Relaxed point defects in TlPt3O4 (Fm-3m)

Each is one defect in a periodic cell, named by the atoms that it adds and removes. Nearby atoms may have rearranged, and its site needn't be the most stable one. Unless it was free, the lattice is the bulk crystal's, which may come from another functional.

Pt in place of one Tl atom (O32Pt25Tl7, charge -2, atomic moments summing to 1 μB), loosely relaxed in r2SCAN:
64
Lattice="0 9.6859 0 -9.6859 0 0 0 0 9.6859" pbc="T T T"
Pt -7.299 2.385 0.035
O -1.335 1.41 1.334
O -8.27 8.345 1.339
O -1.258 8.422 1.253
O -8.337 1.345 1.412
O -6.227 3.455 1.385
O -3.47 3.487 1.389
O -6.195 6.212 1.39
O -3.433 6.25 1.356
Pt -7.242 0 2.435
Pt -2.378 0.036 2.376
Pt -9.681 2.439 2.434
Pt -4.839 2.431 2.429
Pt -7.251 4.842 2.429
Pt -2.418 4.869 2.415
Pt -9.646 7.3 2.378
Pt -4.813 7.264 2.416
O -3.451 1.384 3.449
O -1.358 6.25 3.428
O -3.431 8.326 3.427
O -6.21 1.393 3.488
O -8.289 3.472 3.488
O -1.391 3.488 3.468
O -8.297 6.23 3.451
O -6.194 8.291 3.47
Pt -2.429 2.429 4.837
Tl -9.684 4.842 4.838
Tl -4.84 4.841 4.837
Pt -7.253 7.253 4.839
Pt -2.417 7.266 4.809
Tl -9.682 9.684 4.836
Tl -4.841 9.685 4.838
Pt -7.264 2.419 4.869
O -6.251 1.357 6.25
O -3.489 1.393 6.207
O -8.325 3.433 6.249
O -1.386 3.453 6.225
O -8.292 6.196 6.209
O -1.393 6.211 6.19
O -6.232 8.299 6.228
O -3.473 8.291 6.189
Pt -2.431 4.841 7.248
Pt -0.001 7.246 7.241
Pt -4.843 7.253 7.248
Pt -2.437 9.684 7.238
Pt -4.87 2.42 7.261
Pt -0.037 2.382 7.298
Pt -7.264 4.815 7.261
Pt -7.304 9.647 7.301
O -1.412 1.339 8.338
O -6.25 3.434 8.321
O -3.488 3.471 8.286
O -6.213 6.196 8.288
O -3.456 6.228 8.292
O -8.348 8.273 8.344
O -1.346 8.339 8.265
O -8.424 1.262 8.425
Pt -2.383 7.298 9.642
Pt -2.435 2.439 9.679
Tl -9.683 4.841 9.679
Tl -4.841 4.842 9.681
Pt -7.246 7.246 9.683
Pt -9.684 9.685 9.681
Tl -4.84 9.684 9.679

Pt in place of one O atom (O31Pt25Tl8, charge +2, atomic moments summing to 1.9 μB), loosely relaxed in r2SCAN:
64
Lattice="0 9.6859 0 -9.6859 0 0 0 0 9.6859" pbc="T T T"
Tl -9.647 0.039 0.016
Pt -2.375 7.311 0.012
O -6.203 3.482 1.271
O -3.451 6.234 1.286
O -3.526 3.482 1.363
O -6.202 6.159 1.362
O -1.353 8.332 1.42
Pt -8.16 1.521 1.531
O -1.6 1.489 1.482
O -8.194 8.082 1.484
Pt -4.883 2.384 2.383
Pt -7.3 4.802 2.383
Pt -2.504 4.896 2.414
Pt -4.789 7.181 2.414
Pt -0.003 7.219 2.447
Pt -2.466 9.682 2.446
Pt -0.315 2.551 2.534
Pt -7.135 9.369 2.536
O -6.207 1.263 3.469
O -3.531 1.367 3.484
O -8.422 3.478 3.469
O -8.317 6.154 3.484
O -1.428 6.248 3.46
O -3.438 8.257 3.46
O -1.614 3.618 3.618
O -6.067 8.071 3.619
Pt -7.301 2.384 4.788
Tl -4.882 4.803 4.782
Pt -2.516 2.427 4.896
Tl -0.059 4.876 4.877
Pt -7.259 7.17 4.896
Pt -2.412 7.274 4.875
Tl -4.808 9.627 4.878
Tl -0.024 9.664 4.885
O -6.203 1.374 6.144
O -8.311 3.482 6.144
O -3.449 1.28 6.235
O -1.429 3.471 6.238
O -8.405 6.236 6.235
O -6.215 8.256 6.238
O -1.374 6.269 6.27
O -3.417 8.311 6.27
Pt -4.79 2.424 7.162
Pt -0.003 2.446 7.207
Pt -7.261 4.895 7.162
Pt -7.238 9.682 7.208
Pt -2.377 0.004 7.309
Pt -2.412 4.874 7.277
Pt -9.681 7.309 7.307
Pt -4.811 7.274 7.278
O -8.228 1.457 8.112
O -6.062 3.624 8.059
O -3.438 3.449 8.249
O -6.237 6.248 8.249
O -1.36 1.421 8.32
O -3.42 6.266 8.322
O -8.264 8.326 8.32
O -1.303 8.382 8.385
Pt -7.132 2.555 9.371
Tl -4.813 4.871 9.626
Pt -2.467 2.441 9.673
Tl -0.035 4.847 9.659
Pt -7.243 7.219 9.673
Tl -4.836 9.652 9.66

Pt in place of one O atom (O31Pt25Tl8, charge +4), loosely relaxed in r2SCAN:
64
Lattice="0 9.6859 0 -9.6859 0 0 0 0 9.6859" pbc="T T T"
Tl -9.668 0.018 0.005
Pt -2.376 7.311 0.021
O -6.209 3.475 1.259
O -3.446 6.239 1.3
O -3.519 3.481 1.366
O -6.203 6.166 1.365
O -1.355 8.33 1.435
Pt -8.179 1.5 1.49
O -1.635 1.517 1.508
O -8.166 8.048 1.509
Pt -4.887 2.385 2.376
Pt -7.299 4.798 2.376
Pt -2.492 4.897 2.413
Pt -4.788 7.194 2.412
Pt -2.47 0.002 2.452
Pt -0.323 2.551 2.53
Pt -9.683 7.217 2.453
Pt -7.135 9.359 2.53
O -6.227 1.268 3.449
O -8.415 3.458 3.448
O -3.537 1.372 3.486
O -8.313 6.147 3.486
O -1.432 6.263 3.45
O -3.422 8.252 3.451
O -1.608 3.616 3.621
O -6.067 8.078 3.623
Pt -7.302 2.383 4.786
Tl -4.892 4.794 4.771
Pt -2.516 2.426 4.899
Tl -0.051 4.874 4.877
Pt -7.26 7.171 4.899
Pt -2.413 7.272 4.878
Tl -4.81 9.634 4.878
Tl -0.031 9.658 4.877
O -3.451 1.284 6.239
O -6.207 1.383 6.151
O -8.302 3.478 6.15
O -1.429 3.465 6.248
O -8.401 6.234 6.239
O -6.22 8.256 6.248
O -1.375 6.268 6.271
O -3.417 8.309 6.272
Pt -4.788 2.421 7.174
Pt -0.004 2.451 7.211
Pt -7.264 4.897 7.173
Pt -7.235 9.681 7.21
Pt -2.383 0.006 7.308
Pt -2.407 4.873 7.287
Pt -9.678 7.303 7.307
Pt -4.812 7.279 7.288
O -8.197 1.488 8.071
O -6.048 3.637 8.075
O -3.416 3.428 8.244
O -6.259 6.27 8.243
O -1.372 1.432 8.311
O -3.424 6.261 8.331
O -8.253 8.313 8.311
O -1.3 8.385 8.389
Pt -7.134 2.553 9.353
Tl -4.807 4.877 9.642
Pt -2.465 2.439 9.676
Tl -0.043 4.859 9.654
Pt -7.244 7.221 9.676
Tl -4.826 9.644 9.653

Pt in place of one O atom (O31Pt25Tl8, charge -2), loosely relaxed in r2SCAN:
64
Lattice="0 9.6859 0 -9.6859 0 0 0 0 9.6859" pbc="T T T"
Tl -9.622 0.063 0.045
Pt -2.428 2.441 0.022
Pt -7.245 7.257 0.021
Pt -2.375 7.311 0.011
Tl -4.998 0.09 0.151
Tl -9.599 4.695 0.151
O -6.186 3.499 1.271
O -3.455 6.231 1.274
Pt -8.124 1.563 1.437
O -3.518 3.477 1.38
O -6.208 6.167 1.379
O -1.37 8.315 1.426
O -1.518 1.411 1.472
O -8.274 8.167 1.471
Pt -4.887 2.397 2.4
Pt -7.289 4.799 2.399
Pt -2.534 4.897 2.446
Pt -4.79 7.152 2.445
Pt -0.015 7.21 2.446
Pt -2.475 9.67 2.447
Pt -0.248 2.453 2.669
Pt -7.233 9.438 2.667
O -6.204 1.311 3.537
O -3.526 1.376 3.487
O -8.374 3.483 3.538
O -8.309 6.16 3.486
O -1.445 6.239 3.481
O -3.447 8.24 3.481
O -1.624 3.638 3.63
O -6.049 8.063 3.628
Tl -9.573 0.117 4.786
Pt -7.247 2.438 4.847
Tl -4.834 4.858 4.835
Pt -2.521 2.444 4.901
Tl -0.064 4.877 4.867
Pt -7.241 7.166 4.9
Pt -2.408 7.278 4.888
Tl -4.808 9.621 4.866
O -3.427 1.264 6.236
O -6.152 1.39 6.172
O -8.295 3.533 6.173
O -1.431 3.485 6.244
O -8.421 6.26 6.236
O -6.2 8.254 6.242
O -1.368 6.282 6.283
O -3.403 8.318 6.283
Pt -7.217 0.006 7.207
Pt -4.733 2.449 7.16
Pt -9.678 2.467 7.207
Pt -7.237 4.953 7.16
Pt -2.36 0.003 7.324
Pt -2.397 4.886 7.287
Pt -9.683 7.326 7.323
Pt -4.799 7.289 7.288
O -5.944 3.742 7.984
O -8.216 1.468 8.077
O -1.338 1.42 8.328
O -3.399 3.47 8.277
O -6.215 6.286 8.277
O -3.409 6.276 8.319
O -8.265 8.347 8.327
O -1.293 8.393 8.409
Pt -7.08 2.603 9.298
Tl -4.806 4.879 9.628

Pt in place of one O atom (O31Pt25Tl8, charge +3, atomic moments summing to 1 μB), loosely relaxed in r2SCAN:
64
Lattice="0 9.6859 0 -9.6859 0 0 0 0 9.6859" pbc="T T T"
Tl -9.672 0.013 0.004
Pt -2.38 7.306 0.015
O -6.215 3.469 1.259
O -3.451 6.234 1.294
O -3.527 3.485 1.365
O -6.2 6.158 1.365
O -1.361 8.324 1.43
Pt -8.181 1.5 1.49
O -1.621 1.508 1.505
O -8.177 8.064 1.505
Pt -4.888 2.384 2.378
Pt -7.301 4.797 2.378
Pt -2.499 4.896 2.415
Pt -4.79 7.186 2.415
Pt -2.467 9.684 2.449
Pt -0.315 2.544 2.542
Pt -0.001 7.219 2.451
Pt -7.141 9.37 2.543
O -6.219 1.268 3.461
O -3.534 1.372 3.484
O -8.417 3.465 3.461
O -8.313 6.15 3.484
O -1.427 6.253 3.456
O -3.432 8.258 3.456
O -1.604 3.621 3.621
O -6.064 8.081 3.621
Pt -7.303 2.382 4.791
Tl -4.889 4.796 4.775
Pt -2.513 2.427 4.896
Tl -0.053 4.878 4.876
Pt -7.259 7.173 4.895
Pt -2.411 7.275 4.874
Tl -4.807 9.633 4.876
Tl -0.035 9.651 4.883
O -6.199 1.375 6.148
O -8.31 3.486 6.148
O -3.45 1.284 6.233
O -1.426 3.464 6.244
O -8.402 6.235 6.233
O -6.221 8.258 6.244
O -1.373 6.268 6.268
O -3.417 8.313 6.268
Pt -4.786 2.424 7.171
Pt -0.005 2.448 7.211
Pt -7.262 4.9 7.171
Pt -7.237 9.68 7.21
Pt -2.38 0.006 7.306
Pt -2.408 4.874 7.28
Pt -9.679 7.306 7.305
Pt -4.811 7.278 7.28
O -8.188 1.497 8.062
O -6.055 3.631 8.068
O -1.362 1.424 8.32
O -3.429 3.447 8.254
O -6.238 6.256 8.254
O -3.423 6.262 8.321
O -8.261 8.322 8.32
O -1.307 8.378 8.383
Pt -7.136 2.55 9.35
Tl -4.809 4.876 9.635
Pt -2.467 2.444 9.679
Tl -0.044 4.87 9.662
Pt -7.241 7.218 9.679
Tl -4.816 9.641 9.661

Pt in place of one O atom (O31Pt25Tl8, charge +1, atomic moments summing to 1 μB), loosely relaxed in r2SCAN:
64
Lattice="0 9.6859 0 -9.6859 0 0 0 0 9.6859" pbc="T T T"
Tl -9.667 0.033 0.023
Pt -2.379 7.309 0.015
Tl -4.844 9.659 0.001
O -6.202 3.481 1.264
O -3.457 6.232 1.287
O -1.544 1.443 1.446
O -3.529 3.484 1.363
O -6.201 6.159 1.358
O -1.362 8.323 1.431
Pt -8.172 1.5 1.49
O -8.225 8.116 1.464
Pt -2.468 0 2.444
Pt -4.884 2.385 2.381
Pt -7.296 4.802 2.38
Pt -2.512 4.892 2.419
Pt -4.792 7.18 2.417
Pt -0.003 7.217 2.444
Pt -0.282 2.546 2.554
Pt -7.131 9.379 2.55
O -6.199 1.269 3.483
O -3.53 1.373 3.48
O -8.405 3.487 3.486
O -8.312 6.155 3.479
O -1.431 6.243 3.461
O -3.445 8.258 3.465
O -1.612 3.618 3.617
O -6.058 8.071 3.632
Pt -7.294 2.386 4.798
Tl -4.881 4.802 4.779
Tl -0.032 9.674 4.841
Pt -2.522 2.432 4.893
Tl -0.061 4.872 4.869
Pt -7.257 7.166 4.896
Pt -2.417 7.269 4.873
Tl -4.807 9.628 4.874
O -6.198 1.367 6.15
O -8.314 3.486 6.147
O -3.449 1.278 6.235
O -1.433 3.47 6.238
O -8.414 6.238 6.231
O -6.22 8.254 6.242
O -1.373 6.268 6.265
O -3.417 8.314 6.266
Pt -4.786 2.429 7.165
Pt -0.007 2.446 7.208
Pt -7.26 4.903 7.159
Pt -7.244 9.678 7.211
Pt -2.377 0.004 7.311
Pt -2.414 4.876 7.273
Pt -4.811 7.275 7.275
Pt 0 7.31 7.31
O -6.059 3.633 8.05
O -8.224 1.463 8.103
O -1.353 1.418 8.326
O -3.448 3.471 8.258
O -6.222 6.243 8.254
O -3.419 6.268 8.318
O -8.271 8.332 8.326
O -1.304 8.384 8.392
Pt -7.124 2.55 9.361
Tl -4.813 4.871 9.625
Pt -2.468 2.44 9.679
Tl -0.039 4.821 9.684
Pt -7.247 7.219 9.675

Pt in place of one O atom (O31Pt25Tl8, charge -1, atomic moments summing to 0.9 μB), loosely relaxed in r2SCAN:
64
Lattice="0 9.6859 0 -9.6859 0 0 0 0 9.6859" pbc="T T T"
Pt -2.447 2.443 0.01
Pt -7.244 7.237 0.01
Pt -2.365 7.32 0.012
Tl -4.93 0.043 0.103
Tl -9.619 0.067 0.06
Tl -9.646 4.759 0.104
O -6.183 3.503 1.283
O -3.443 6.243 1.28
O -3.516 3.488 1.377
O -6.198 6.169 1.377
O -1.353 8.333 1.418
O -1.519 1.427 1.451
Pt -8.117 1.569 1.508
O -8.259 8.167 1.45
Pt -4.875 2.404 2.405
Pt -7.282 4.811 2.405
Pt -2.521 4.906 2.439
Pt -4.78 7.165 2.439
Pt -0.005 7.223 2.447
Pt -2.462 9.681 2.449
Pt -0.269 2.506 2.622
Pt -7.18 9.418 2.62
O -6.189 1.299 3.519
O -3.519 1.377 3.49
O -8.387 3.497 3.52
O -8.309 6.167 3.489
O -1.432 6.247 3.479
O -3.44 8.254 3.479
O -1.625 3.637 3.631
O -6.05 8.062 3.629
Tl -9.609 0.079 4.797
Pt -7.269 2.417 4.829
Tl -4.846 4.841 4.826
Pt -2.512 2.437 4.905
Tl -0.061 4.883 4.876
Pt -7.248 7.173 4.905
Pt -2.403 7.282 4.887
Tl -4.803 9.624 4.876
O -3.429 1.275 6.244
O -6.173 1.384 6.167
O -8.302 3.513 6.167
O -1.426 3.483 6.247
O -8.41 6.258 6.244
O -6.203 8.26 6.246
O -1.364 6.285 6.283
O -3.401 8.322 6.283
Pt -7.226 0.004 7.22
Pt -4.754 2.442 7.165
Pt -9.681 2.459 7.22
Pt -7.245 4.932 7.166
Pt -2.359 0.007 7.326
Pt -2.395 4.888 7.288
Pt -9.679 7.326 7.327
Pt -4.798 7.291 7.288
O -6.003 3.683 8.016
O -8.237 1.448 8.124
O -1.339 1.417 8.338
O -3.419 3.476 8.268
O -6.21 6.267 8.268
O -3.404 6.282 8.321
O -8.269 8.347 8.337
O -1.291 8.395 8.403
Pt -7.102 2.582 9.349
Tl -4.805 4.881 9.625

O in place of one Tl atom (O33Pt24Tl7, charge +1), loosely relaxed in r2SCAN:
64
Lattice="0 9.6859 0 -9.6859 0 0 0 0 9.6859" pbc="T T T"
Pt -7.235 2.444 0.043
Pt -2.387 2.418 0
Tl -4.794 4.833 0.006
Pt -7.248 7.24 0.009
Tl -4.789 9.657 0.017
O -1.374 8.331 1.347
O -8.277 1.376 1.404
O -1.335 1.395 1.382
O -6.175 3.48 1.449
O -3.435 3.452 1.385
O -6.19 6.23 1.398
O -3.427 6.227 1.368
O -8.298 8.305 1.373
Pt -2.387 0.013 2.418
Pt -9.652 2.44 2.426
Pt -4.803 2.409 2.445
Pt -2.402 4.841 2.421
Pt -4.793 7.279 2.4
Pt -0.025 7.281 2.392
Pt -7.244 9.67 2.433
Pt -7.231 4.867 2.49
O -8.415 6.249 3.428
O -6.19 8.281 3.448
O -6.188 1.354 3.478
O -3.424 1.377 3.475
O -8.278 3.451 3.506
O -1.357 3.468 3.469
O -1.375 6.224 3.454
O -3.426 8.311 3.45
O -6.383 5.421 4.263
Tl -0.128 0.109 4.829
Pt -7.233 7.19 4.811
Pt -2.404 7.255 4.836
Tl -4.794 9.672 4.844
Pt -7.221 2.4 4.86
Pt -2.388 2.413 4.857
Tl -9.685 4.815 4.863
O -6.183 1.344 6.219
O -3.436 1.371 6.234
O -8.257 3.446 6.232
O -1.339 3.433 6.245
O -8.278 6.173 6.228
O -1.357 6.21 6.21
O -6.175 8.23 6.198
O -3.435 8.293 6.226
Pt -9.651 7.251 7.24
Pt -7.236 9.635 7.232
Pt -9.627 2.402 7.274
Pt -4.82 2.406 7.271
Pt -7.221 4.817 7.279
Pt -2.389 4.822 7.264
Pt -4.804 7.233 7.269
Pt -2.385 9.677 7.259
O -8.222 1.364 8.313
O -1.34 1.368 8.309
O -3.436 3.444 8.305
O -6.183 3.458 8.332
O -6.188 6.199 8.325
O -3.424 6.203 8.301
O -8.277 8.275 8.302
O -1.335 8.295 8.283
Tl -0.129 4.843 9.567
Tl -9.649 0.006 9.672
Pt -2.387 7.259 9.665

O in place of one Tl atom (O33Pt24Tl7, charge +3), loosely relaxed in r2SCAN:
64
Lattice="0 9.6859 0 -9.6859 0 0 0 0 9.6859" pbc="T T T"
O -0.003 0.011 0.009
O -8.287 1.395 1.401
O -1.393 1.401 1.39
O -6.238 3.445 1.363
O -3.44 3.445 1.361
O -6.237 6.241 1.362
O -3.435 6.247 1.367
O -8.275 8.284 1.397
O -1.387 8.295 1.385
Pt -2.377 0.001 2.374
Pt -9.683 2.386 2.377
Pt -4.841 2.399 2.395
Pt -7.283 4.841 2.397
Pt -2.398 4.845 2.396
Pt -9.681 7.303 2.373
Pt -4.837 7.288 2.393
Pt -7.296 9.684 2.38
O -6.241 1.365 3.441
O -3.444 1.366 3.44
O -8.319 3.441 3.442
O -1.363 3.444 3.437
O -8.317 6.238 3.443
O -1.369 6.248 3.432
O -6.237 8.319 3.439
O -3.435 8.315 3.432
Tl -4.841 -0.001 4.838
Pt -7.284 2.398 4.842
Pt -2.4 2.4 4.838
Tl -9.684 4.842 4.838
Tl -4.84 4.842 4.837
Pt -7.282 7.282 4.84
Pt -2.397 7.286 4.834
Tl -9.684 9.684 4.834
O -6.247 1.37 6.245
O -3.446 1.365 6.238
O -8.313 3.435 6.245
O -1.366 3.446 6.235
O -8.319 6.238 6.24
O -1.364 6.242 6.234
O -6.238 8.318 6.236
O -3.441 8.319 6.235
Pt -4.846 2.398 7.282
Pt -0.001 2.376 7.299
Pt -7.283 4.837 7.281
Pt -2.399 4.842 7.28
Pt -9.685 7.303 7.293
Pt -4.841 7.287 7.283
Pt -7.306 9.682 7.303
Pt -2.383 9.684 7.294
O -8.295 1.389 8.292
O -1.406 1.399 8.28
O -6.247 3.435 8.311
O -3.446 3.442 8.316
O -6.242 6.238 8.315
O -3.445 6.239 8.315
O -8.285 8.277 8.283
O -1.399 8.285 8.274
Pt -7.303 2.375 9.684
Pt -2.385 2.382 9.68
Tl -9.683 4.843 9.677
Tl -4.841 4.841 9.682
Pt -7.295 7.302 9.682
Pt -2.379 7.306 9.679
Tl -4.841 9.684 9.68

O in place of one Tl atom (O33Pt24Tl7, charge -1), loosely relaxed in r2SCAN:
64
Lattice="0 9.6859 0 -9.6859 0 0 0 0 9.6859" pbc="T T T"
Pt -2.413 2.426 0.001
Tl -4.838 4.848 0.003
Pt -7.262 7.272 0.001
Pt -2.423 7.262 0.003
Tl -0.001 9.685 0
O -8.307 1.379 1.38
O -1.375 1.379 1.382
O -6.218 3.468 1.38
O -3.454 3.464 1.379
O -6.222 6.233 1.379
O -3.463 6.223 1.387
O -8.306 8.311 1.383
O -1.381 8.305 1.382
Pt -7.267 0.001 2.427
Pt -2.419 0.001 2.427
Pt -4.837 2.42 2.41
Pt 0 2.419 2.427
Pt -7.267 4.849 2.409
Pt -2.42 4.843 2.424
Pt -4.843 7.266 2.425
Pt 0.001 7.266 2.426
O -6.225 1.375 3.457
O -3.462 1.383 3.462
O -8.312 3.461 3.456
O -1.378 3.463 3.467
O -8.303 6.224 3.462
O -1.38 6.223 3.464
O -6.223 8.308 3.467
O -3.463 8.306 3.464
Tl -4.836 0.005 4.843
Pt -7.281 2.406 4.842
Pt -2.419 2.417 4.843
O -5.935 3.763 4.848
Tl -9.681 4.85 4.843
Pt -7.268 7.267 4.843
Pt -2.419 7.267 4.843
Tl -0.125 9.561 4.85
O -6.223 1.378 6.229
O -3.464 1.382 6.224
O -8.309 3.463 6.23
O -1.38 3.461 6.22
O -8.304 6.222 6.224
O -1.379 6.222 6.222
O -6.224 8.307 6.22
O -3.464 8.306 6.222
Pt -7.267 0.002 7.257
Pt -2.419 0 7.259
Pt -9.684 2.418 7.257
Pt -4.837 2.423 7.276
Pt -7.265 4.849 7.277
Pt -2.422 4.842 7.263
Pt -4.844 7.265 7.265
Pt 0 7.266 7.259
O -8.305 1.381 8.302
O -1.375 1.379 8.302
O -6.214 3.472 8.308
O -3.454 3.464 8.312
O -6.222 6.232 8.312
O -3.462 6.224 8.303
O -8.307 8.311 8.302
O -1.381 8.305 8.306
Tl -4.828 0.116 9.663
Pt -7.259 2.427 9.685
Tl -9.568 4.857 9.662

O in place of one Tl atom (O33Pt24Tl7, charge -3), loosely relaxed in r2SCAN:
64
Lattice="0 9.6859 0 -9.6859 0 0 0 0 9.6859" pbc="T T T"
Pt -7.232 7.28 0.001
O -8.294 1.376 1.364
O -1.397 1.367 1.364
O -6.207 3.465 1.383
O -3.445 3.468 1.381
O -6.198 6.23 1.378
O -3.44 6.219 1.385
O -8.287 8.315 1.376
O -1.382 8.303 1.372
Pt -7.234 0.004 2.407
Pt -4.827 2.425 2.418
Pt -0.006 2.41 2.397
Pt -2.394 4.84 2.424
Pt -7.243 4.851 2.424
Pt -9.676 7.273 2.411
Pt -4.819 7.262 2.421
Pt -2.421 9.674 2.417
O -8.321 3.422 3.408
O -8.291 6.262 3.429
O -6.208 1.388 3.458
O -3.445 1.38 3.458
O -1.358 3.464 3.462
O -1.345 6.208 3.465
O -6.199 8.308 3.457
O -3.441 8.29 3.469
Tl -4.824 0.001 4.837
Tl -9.358 0.126 4.824
Pt -7.25 2.439 4.84
Pt -2.398 2.422 4.835
O -6.558 4.659 4.796
Tl -9.552 4.836 4.831
Pt -2.392 7.244 4.838
Pt -7.239 7.265 4.84
O -6.201 1.39 6.219
O -3.444 1.379 6.213
O -1.354 3.465 6.207
O -1.339 6.208 6.206
O -8.289 6.254 6.243
O -6.202 8.307 6.226
O -3.44 8.292 6.206
O -8.309 3.434 6.262
Pt -2.39 4.841 7.248
Pt -2.411 9.677 7.25
Pt -7.232 0.008 7.269
Pt -4.821 2.429 7.254
Pt 0 2.416 7.271
Pt -7.244 4.851 7.256
Pt -9.669 7.274 7.259
Pt -4.82 7.258 7.25
O -8.287 1.387 8.303
O -1.39 1.369 8.304
O -6.199 3.468 8.295
O -3.442 3.472 8.294
O -6.199 6.234 8.304
O -3.436 6.218 8.288
O -8.286 8.316 8.306
O -1.379 8.302 8.297
Tl -4.832 0.037 9.63
Tl -9.37 4.872 9.648
Pt -7.239 2.422 9.68
Pt -2.42 2.421 9.679
Tl -4.821 4.846 9.683
Pt -2.413 7.258 9.68
Tl -9.681 9.685 9.676

O in place of one Tl atom (O33Pt24Tl7, charge -5), loosely relaxed in r2SCAN:
64
Lattice="0 9.6859 0 -9.6859 0 0 0 0 9.6859" pbc="T T T"
O -0.002 0.001 0.002
Pt -7.311 2.378 0.013
O -1.313 8.371 1.309
O -8.314 1.369 1.402
O -1.369 1.405 1.367
O -6.252 3.431 1.39
O -3.454 3.466 1.38
O -6.216 6.228 1.38
O -3.434 6.248 1.369
O -8.276 8.313 1.368
Pt -7.272 0 2.406
Pt -2.37 0.016 2.377
Pt -9.685 2.409 2.408
Pt -4.841 2.434 2.429
Pt -7.252 4.842 2.426
Pt -2.421 4.855 2.417
Pt -9.667 7.314 2.376
Pt -4.828 7.263 2.416
O -3.431 1.394 3.425
O -1.374 6.249 3.429
O -8.289 6.252 3.425
O -3.436 8.309 3.43
O -6.227 1.386 3.463
O -8.297 3.455 3.463
O -1.385 3.467 3.451
O -6.216 8.298 3.451
Pt -2.432 2.432 4.838
Tl -9.684 4.841 4.837
Tl -4.833 4.833 4.83
Pt -7.255 7.255 4.838
Pt -2.422 7.261 4.824
Tl -9.683 9.681 4.835
Tl -4.843 9.685 4.838
Pt -7.257 2.426 4.853
O -6.25 1.373 6.248
O -3.468 1.385 6.225
O -8.309 3.434 6.247
O -8.299 6.216 6.225
O -1.385 6.228 6.213
O -3.456 8.298 6.213
O -1.394 3.43 6.25
O -6.254 8.289 6.252
Pt -4.842 7.249 7.245
Pt -4.856 2.425 7.256
Pt -0.016 2.385 7.315
Pt -7.262 4.828 7.259
Pt -2.428 4.842 7.252
Pt -9.684 7.271 7.272
Pt -7.309 9.668 7.307
Pt -2.412 9.685 7.271
O -1.406 1.369 8.308
O -6.248 3.435 8.307
O -3.466 3.455 8.295
O -6.228 6.217 8.296
O -3.43 6.253 8.285
O -8.315 8.278 8.311
O -1.369 8.314 8.272
O -8.371 1.314 8.367
Pt -2.404 2.413 9.68
Tl -9.679 4.836 9.679
Tl -4.84 4.842 9.68
Pt -7.275 7.273 9.682
Pt -2.375 7.311 9.663
Tl -4.833 9.676 9.673

O in place of one Tl atom (O33Pt24Tl7, charge +2, atomic moments summing to 1 μB), loosely relaxed in r2SCAN:
64
Lattice="0 9.6859 0 -9.6859 0 0 0 0 9.6859" pbc="T T T"
Pt -7.237 2.447 0.044
Pt -2.386 2.417 0.002
Tl -4.795 4.834 0.008
Pt -7.248 7.242 0.008
Tl -4.795 9.655 0.022
O -1.371 8.332 1.346
O -8.278 1.375 1.403
O -1.333 1.394 1.382
O -3.416 3.439 1.401
O -6.172 3.483 1.449
O -6.189 6.23 1.397
O -3.419 6.232 1.376
O -8.288 8.298 1.38
Pt -2.388 0.013 2.417
Pt -9.65 2.438 2.427
Pt -4.803 2.411 2.448
Pt -2.405 4.842 2.422
Pt -4.792 7.28 2.398
Pt -0.026 7.282 2.392
Pt -7.25 9.67 2.436
Pt -7.23 4.869 2.493
O -8.42 6.247 3.432
O -1.405 6.242 3.437
O -6.189 8.282 3.448
O -3.418 8.3 3.445
O -6.206 1.37 3.466
O -3.426 1.375 3.476
O -8.274 3.449 3.508
O -1.36 3.468 3.467
O -6.375 5.426 4.256
Tl -0.128 0.118 4.821
Pt -7.229 7.185 4.81
Pt -2.408 7.253 4.836
Tl -4.795 9.671 4.843
Pt -7.22 2.398 4.862
Pt -2.391 2.414 4.857
Tl -0.001 4.813 4.865
O -6.188 1.354 6.225
O -3.438 1.368 6.233
O -1.339 3.434 6.245
O -8.275 6.17 6.228
O -1.362 6.213 6.211
O -6.172 8.23 6.196
O -3.414 8.275 6.241
O -8.227 3.425 6.253
Pt -9.651 7.252 7.239
Pt -7.237 9.634 7.231
Pt -9.627 2.399 7.273
Pt -4.819 2.408 7.269
Pt -7.217 4.816 7.278
Pt -2.394 4.821 7.262
Pt -4.803 7.228 7.266
Pt -2.385 9.676 7.26
O -8.223 1.362 8.315
O -1.352 1.376 8.301
O -3.438 3.444 8.309
O -6.186 3.454 8.325
O -6.203 6.21 8.311
O -3.425 6.202 8.303
O -8.278 8.275 8.302
O -1.332 8.297 8.284
Tl -0.127 4.852 9.555
Tl -9.648 0.006 9.673
Pt -2.388 7.262 9.665

O in place of one Tl atom (O33Pt24Tl7, charge -2, atomic moments summing to 0.8 μB), loosely relaxed in r2SCAN:
64
Lattice="0 9.6859 0 -9.6859 0 0 0 0 9.6859" pbc="T T T"
Pt -2.411 2.43 -0.001
O -8.291 1.391 1.366
O -1.37 1.385 1.372
O -6.206 3.474 1.372
O -3.445 3.478 1.377
O -6.2 6.24 1.375
O -3.444 6.231 1.38
O -8.287 8.318 1.375
O -1.366 8.309 1.377
Pt -7.241 0.013 2.409
Pt -2.406 0.004 2.418
Pt -9.678 2.43 2.409
Pt -4.826 2.434 2.41
Pt -7.25 4.856 2.408
Pt -2.4 4.853 2.417
Pt -9.667 7.271 2.417
Pt -4.821 7.274 2.417
O -6.207 1.393 3.449
O -8.304 3.466 3.437
O -3.448 1.39 3.45
O -1.366 3.472 3.457
O -8.284 6.236 3.452
O -1.357 6.226 3.46
O -6.202 8.318 3.453
O -3.443 8.309 3.459
Tl -4.825 0.011 4.834
Tl -9.548 0.103 4.798
Pt -7.279 2.416 4.831
Pt -2.404 2.422 4.834
Tl -9.646 4.845 4.837
Pt -7.246 7.274 4.832
Pt -2.402 7.264 4.834
O -6.136 4.153 5.034
O -6.209 1.395 6.214
O -3.448 1.384 6.215
O -8.329 3.448 6.233
O -1.376 3.465 6.217
O -8.286 6.238 6.212
O -1.36 6.226 6.212
O -6.207 8.316 6.215
O -3.446 8.307 6.207
Pt -7.243 0.014 7.256
Pt -4.825 2.428 7.261
Pt -0.006 2.418 7.259
Pt -7.248 4.852 7.251
Pt -2.401 4.85 7.262
Pt -9.666 7.271 7.253
Pt -4.826 7.273 7.255
Pt -2.411 9.685 7.256
O -8.295 1.391 8.294
O -1.38 1.376 8.308
O -6.201 3.475 8.29
O -3.445 3.472 8.303
O -6.205 6.24 8.301
O -3.445 6.234 8.295
O -8.286 8.32 8.294
O -1.365 8.308 8.296
Tl -4.799 0.094 9.608
Tl -9.434 4.886 9.566
Tl -9.673 0.004 9.678
Pt -7.24 2.428 9.672
Tl -4.826 4.856 9.679
Pt -7.236 7.284 9.681
Pt -2.404 7.266 9.682
